Relaxed point defects in Ni31Si12 (P321)

Each is one defect in a periodic cell, named by the atoms that it adds and removes. Nearby atoms may have rearranged, and its site needn't be the most stable one. Unless it was free, the lattice is the bulk crystal's, which may come from another functional.

One interstitial Ne atom (NeNi62Si24), relaxed in r2SCAN with the lattice free:
87
Lattice="6.5942 0.0018 -0.0095 9.8897 -5.7203 -0.015 19.8142 -11.443 -24.7481" pbc="T T T"
Ni 36.267 -17.149 -24.759
Ni 29.674 -13.332 -23.964
Ni 31.098 -15.385 -23.604
Ni 27.188 -13.547 -23.6
Ni 24.142 -11.072 -23.595
Ni 28.723 -15.098 -22.402
Ni 25.081 -13.278 -22.398
Ni 22.032 -11.627 -22.393
Si 26.377 -11.427 -22.261
Si 32.972 -15.241 -22.041
Si 29.674 -13.335 -21.416
Ni 30.898 -15.432 -21.105
Ni 27.253 -13.346 -21.105
Ni 24.287 -11.224 -21.097
Ni 19.791 -11.43 -19.897
Ni 28.824 -14.838 -19.847
Ni 24.807 -13.323 -19.848
Ni 22.22 -11.846 -19.84
Ni 16.49 -9.521 -19.555
Si 27.388 -13.255 -18.719
Si 24.292 -11.39 -18.694
Si 20.874 -9.623 -18.687
Ni 23.086 -13.338 -17.955
Ni 19.78 -11.388 -17.553
Ni 25.518 -13.794 -17.487
Ni 22.289 -10.983 -17.474
Ni 18.133 -9.479 -17.47
Ni 27.534 -13.076 -16.312
Ni 24.332 -11.573 -16.241
Ni 20.739 -9.581 -16.209
Si 16.503 -9.497 -15.782
Si 19.773 -7.624 -15.72
Si 19.784 -11.403 -15.239
Ni 18.585 -9.436 -14.913
Ni 15.323 -7.779 -14.875
Ni 22.234 -11.368 -14.844
Ni 24.698 -11.456 -13.587
Ni 20.638 -10.017 -13.596
Ne 17.455 -7.442 -13.64
Ni 19.854 -7.682 -13.499
Ni 23.073 -9.578 -13.247
Si 12.267 -5.727 -12.352
Si 18.785 -9.522 -12.327
Si 15.18 -7.636 -12.297
Ni 16.558 -5.811 -11.654
Ni 21.299 -9.564 -11.177
Ni 17.176 -8.228 -11.175
Ni 19.657 -7.611 -11.183
Ni 14.131 -5.302 -11.12
Ni 15.178 -7.497 -9.89
Ni 12.027 -5.88 -9.881
Ni 18.808 -9.435 -9.838
Si 23.021 -9.547 -9.472
Si 16.439 -5.699 -9.436
Si 19.737 -7.602 -8.867
Ni 17.313 -7.651 -8.551
Ni 14.318 -5.512 -8.532
Ni 11.083 -3.961 -8.53
Ni 18.903 -9.065 -7.287
Ni 14.845 -7.604 -7.29
Ni 12.285 -6.15 -7.289
Ni 16.442 -5.698 -7.209
Ni 13.149 -3.8 -7.009
Si 17.499 -7.533 -6.116
Si 14.331 -5.711 -6.11
Si 10.902 -3.868 -6.105
Ni 19.741 -7.609 -5.241
Ni 12.305 -5.252 -4.96
Ni 8.236 -3.805 -4.952
Ni 16.446 -5.707 -4.878
Ni 5.719 -2.342 -4.947
Ni 17.669 -7.42 -3.708
Ni 14.354 -5.909 -3.703
Ni 10.722 -3.79 -3.698
Si 13.15 -3.799 -3.362
Si 9.856 -1.892 -2.764
Si 16.448 -5.706 -2.522
Ni 12.107 -5.52 -2.406
Ni 8.568 -3.846 -2.4
Ni 5.595 -2.033 -2.396
Ni 14.232 -6.047 -1.204
Ni 10.673 -3.61 -1.198
Ni 7.969 -1.741 -1.193
Ni 13.156 -3.799 -0.851
Si 12.175 -5.704 -0.036
Si 8.702 -3.697 -0.027
Si 5.404 -1.997 -0.026
